Relaxed surfaces of BiSSe (Cmc21)

Miller indices refer to the conventional cell with roughly a = 4.1 Å, b = 16.7 Å, c = 9.2 Å. A slab's termination, or an adsorbate's site, needn't be the most stable one. Unless it was free, the lattice is the bulk crystal's, which may come from another functional.

A (001) slab (8 Bi, 8 S and 8 Se atoms), relaxed in r2SCAN+rVV10 with the first 12 atoms held:
24
Lattice="4.0875 0 0 2.0437 8.2248 0 0 0 31.4005" pbc="T T F"
S 4.087 2.719 11.929
Bi 2.044 0.827 12.413
Se 2.044 5.33 12.867
Se 2.044 7.471 13.86
Bi 4.087 3.764 14.332
S 2.044 1.879 14.772
S 2.044 5.506 16.629
Bi 4.087 7.398 17.112
Se 4.087 2.895 17.567
Se 4.087 0.754 18.56
Bi 2.044 4.461 19.031
S 4.087 6.346 19.471
S 2.039 5.497 7.17
Bi 4.079 7.268 7.876
Se 4.087 2.652 8.006
Se 4.071 0.675 9.324
Bi 2.038 4.249 9.443
S 4.078 6.121 10.12
S 4.101 2.551 21.365
Bi 2.061 0.637 22.011
Se 2.044 5.289 22.254
Se 2.066 7.324 23.466
Bi 4.094 3.676 23.64
S 2.054 1.863 24.28

A (130) slab (16 Bi, 16 S and 16 Se atoms), relaxed in r2SCAN+rVV10:
48
Lattice="9.3989 0 0 0 10.2586 0 0 0 27.7517" pbc="T T F"
Se 6.386 9.632 7.171
S 5.484 2.891 7.364
Bi 6.241 5.338 7.956
Bi 7.558 1.65 8.117
S 8.611 4.594 8.388
Se 7.653 8.239 8.586
Se 2.897 6.77 9.288
S 3.783 9.991 9.576
Bi 3.42 2.271 10.069
Bi 1.528 8.986 10.229
S 0.901 1.711 10.528
S 5.768 5.16 10.49
Se 1.977 5.063 10.614
Se 6.566 1.893 10.693
Bi 6.135 7.989 10.941
Bi 8.363 4.499 11.056
S 8.493 7.121 11.718
Se 7.524 0.121 11.918
S 3.738 2.197 12.693
Se 2.778 9.01 12.695
Bi 1.302 1.447 13.236
Bi 3.205 5.065 13.224
Se 6.524 4.319 13.609
S 0.886 4.084 13.822
S 5.585 7.644 13.93
Se 1.825 7.409 14.143
Bi 6.002 0.022 14.515
Bi 7.904 6.663 14.527
Se 7.477 2.718 15.057
S 8.437 9.531 15.059
Se 2.825 1.348 15.833
S 3.793 4.607 16.034
Bi 3.663 7.229 16.696
Bi 1.435 3.739 16.81
Se 6.677 6.665 17.138
Se 1.867 9.835 17.059
S 5.6 10.017 17.224
S 1.069 6.568 17.261
Bi 6.227 2.742 17.522
Bi 8.119 9.457 17.683
S 8.482 1.737 18.175
Se 7.597 4.958 18.464
Se 2.953 3.489 19.165
S 3.911 7.134 19.364
Bi 2.859 10.078 19.635
Bi 1.541 6.39 19.796
S 0.784 8.837 20.388
Se 1.687 2.096 20.58

A (023) slab (16 Bi, 16 S and 16 Se atoms), relaxed in r2SCAN+rVV10 with the first 24 atoms held:
48
Lattice="4.0875 0 0 2.0437 26.4039 0 0 0 29.2596" pbc="T T F"
Bi 2.044 18.357 12.031
Se 4.087 10.331 12.436
S 4.087 6.428 12.987
Se 2.044 25.1 13.033
S 2.044 1.47 13.086
S 4.087 19.961 13.113
Bi 2.044 8.346 13.246
Se 2.044 22.746 13.199
Bi 2.044 13.971 13.336
S 4.087 15.911 13.557
Se 4.087 11.978 14.126
Bi 4.087 3.066 14.211
Bi 4.087 26.043 14.958
Se 2.044 18.017 15.363
S 2.044 14.114 15.914
S 4.087 1.243 16.041
Se 2.044 6.382 15.96
S 4.087 9.156 16.013
Se 2.044 4.029 16.126
Bi 4.087 16.032 16.174
Bi 4.087 21.657 16.264
S 2.044 23.597 16.485
Bi 2.044 10.752 17.139
Se 2.044 19.664 17.053
S 4.088 12.357 7.436
Bi 2.044 13.871 8.436
Bi 4.088 10.555 9.616
Se 4.088 17.327 10.066
S 2.044 20.204 10.165
S 2.044 12.202 10.401
Se 4.088 14.985 10.399
Bi 4.088 5.945 10.457
S 2.044 8.45 10.519
Se 2.044 4.157 10.769
Bi 4.087 21.716 11.29
Bi 4.088 7.336 18.106
Se 4.087 25.768 18.362
S 4.087 21.835 18.846
S 2.044 9 19.002
Se 4.087 11.986 19.046
Se 4.087 14.246 18.973
Bi 2.044 23.747 19.024
S 2.044 4.823 19.212
Bi 4.088 2.828 19.353
Se 2.044 0.851 20.195
Se 4.088 7.216 21.187
Bi 2.044 5.35 21.702
S 4.088 3.24 21.83

A (132) slab (16 Bi, 16 S and 16 Se atoms), relaxed in r2SCAN+rVV10 with the first 17 atoms held:
48
Lattice="10.2586 0 0 4.8859 11.4585 0 0 0 25.2" pbc="T T F"
Bi 7.257 1.915 10.729
Se 12.58 8.248 10.659
S 7.531 10.505 10.751
Bi 4.798 9.851 10.92
Bi 10.833 3.422 11.922
Se 4.768 2.706 12.126
S 8.101 3.49 12.594
Bi 5.931 6.336 12.606
S 3.193 5.649 12.746
S 12.439 11.393 12.724
Se 8.42 7.92 12.865
Se 0.609 0.749 13.196
Se 10.137 6.373 13.347
Bi 4.814 0.041 13.417
S 5.088 8.63 13.44
Bi 12.614 7.976 13.608
Bi 8.39 1.548 14.61
S 2.026 3.51 7.284
S 8.156 9.196 7.391
Se 8.381 0.332 7.634
Se 5.589 4.357 7.646
Bi 10.995 10.208 7.611
S 4.972 0.913 8.02
Se 4.558 10.035 8.005
Bi 9.824 3.708 8.22
Bi 2.471 0.011 8.268
Bi 3.29 4.875 9.001
Se 7.038 4.562 9.493
Bi 8.263 8.098 9.865
S 10.039 1.814 10.023
S 10.548 5.389 9.953
S 5.613 7.545 10.056
Se 10.827 9.781 10.328
Se 3.078 2.533 10.503
Se 2.35 0.908 14.777
Bi 3.386 4.644 15.21
S 10.004 9.48 15.332
S 5.606 1.594 15.367
S 11.087 3.767 15.459
Se 6.114 6.123 15.531
Se 13.377 10.433 15.896
Bi 9.994 5.961 16.043
S 12.859 6.857 16.11
Se 7.656 4.442 16.158
Bi 6.916 9.985 16.223
Bi 10.641 11.09 17.157
Se 4.75 10.923 17.526
S 8.194 11.068 18.095
